Relaxed point defects in Mg3AsN (I4/mcm)

Each is one defect in a periodic cell, named by the atoms that it adds and removes. Nearby atoms may have rearranged, and its site needn't be the most stable one. Unless it was free, the lattice is the bulk crystal's, which may come from another functional.

One N vacancy (As12Mg36N11, net moment 0.6 μB), relaxed in r2SCAN:
59
Lattice="8.9091 2.9697 -4.2202 -2.9697 8.9091 -4.2202 20.788 14.8485 -4.2202" pbc="T T T"
Mg 20.822 20.801 -10.552
Mg 23.715 23.728 -10.552
As 20.794 23.75 -10.552
Mg 7.614 13.237 -8.485
Mg 13.526 19.131 -8.47
Mg 19.468 19.137 -8.464
Mg 25.395 19.143 -8.47
Mg 10.566 13.54 -8.437
N 14.848 14.848 -8.422
Mg 13.19 16.166 -8.435
Mg 19.138 16.17 -8.446
Mg 16.163 16.501 -8.415
Mg 22.108 16.502 -8.417
N 17.817 17.818 -8.441
N 23.758 17.815 -8.439
Mg 16.501 19.468 -8.435
Mg 22.45 19.466 -8.444
N 14.841 20.769 -8.448
N 20.809 20.769 -8.436
Mg 19.203 22.103 -8.448
As 5.946 8.952 -6.366
As 8.864 11.874 -6.351
As 5.944 14.804 -6.363
Mg 20.786 14.826 -6.368
Mg 8.902 8.897 -6.327
As 11.874 8.91 -6.329
Mg 5.941 11.902 -6.293
Mg 11.912 11.901 -6.336
As 14.852 11.88 -6.337
Mg 17.842 11.901 -6.333
As 20.783 11.923 -6.298
Mg 8.886 14.827 -6.328
As 11.875 14.847 -6.324
Mg 14.816 14.827 -6.325
As 17.864 14.853 -6.309
As 14.854 17.818 -6.332
Mg 17.826 17.83 -6.334
As 20.782 17.775 -6.295
Mg 7.524 4.624 -4.213
N 5.919 5.959 -4.224
N 11.886 5.959 -4.213
Mg 4.278 7.261 -4.217
Mg 10.226 7.26 -4.226
Mg 1.332 7.585 -4.191
Mg 7.259 7.59 -4.196
Mg 13.201 7.597 -4.191
N 2.969 8.913 -4.222
N 8.911 8.909 -4.22
N 14.849 8.909 -4.22
Mg 4.619 10.225 -4.244
Mg 10.565 10.226 -4.246
Mg 7.589 10.558 -4.215
Mg 13.537 10.561 -4.226
N 11.88 11.879 -4.238
Mg 16.161 13.187 -4.223
Mg 19.114 13.49 -4.175
Mg 3.012 2.999 -2.109
As 5.934 2.977 -2.109
Mg 5.906 5.926 -2.108
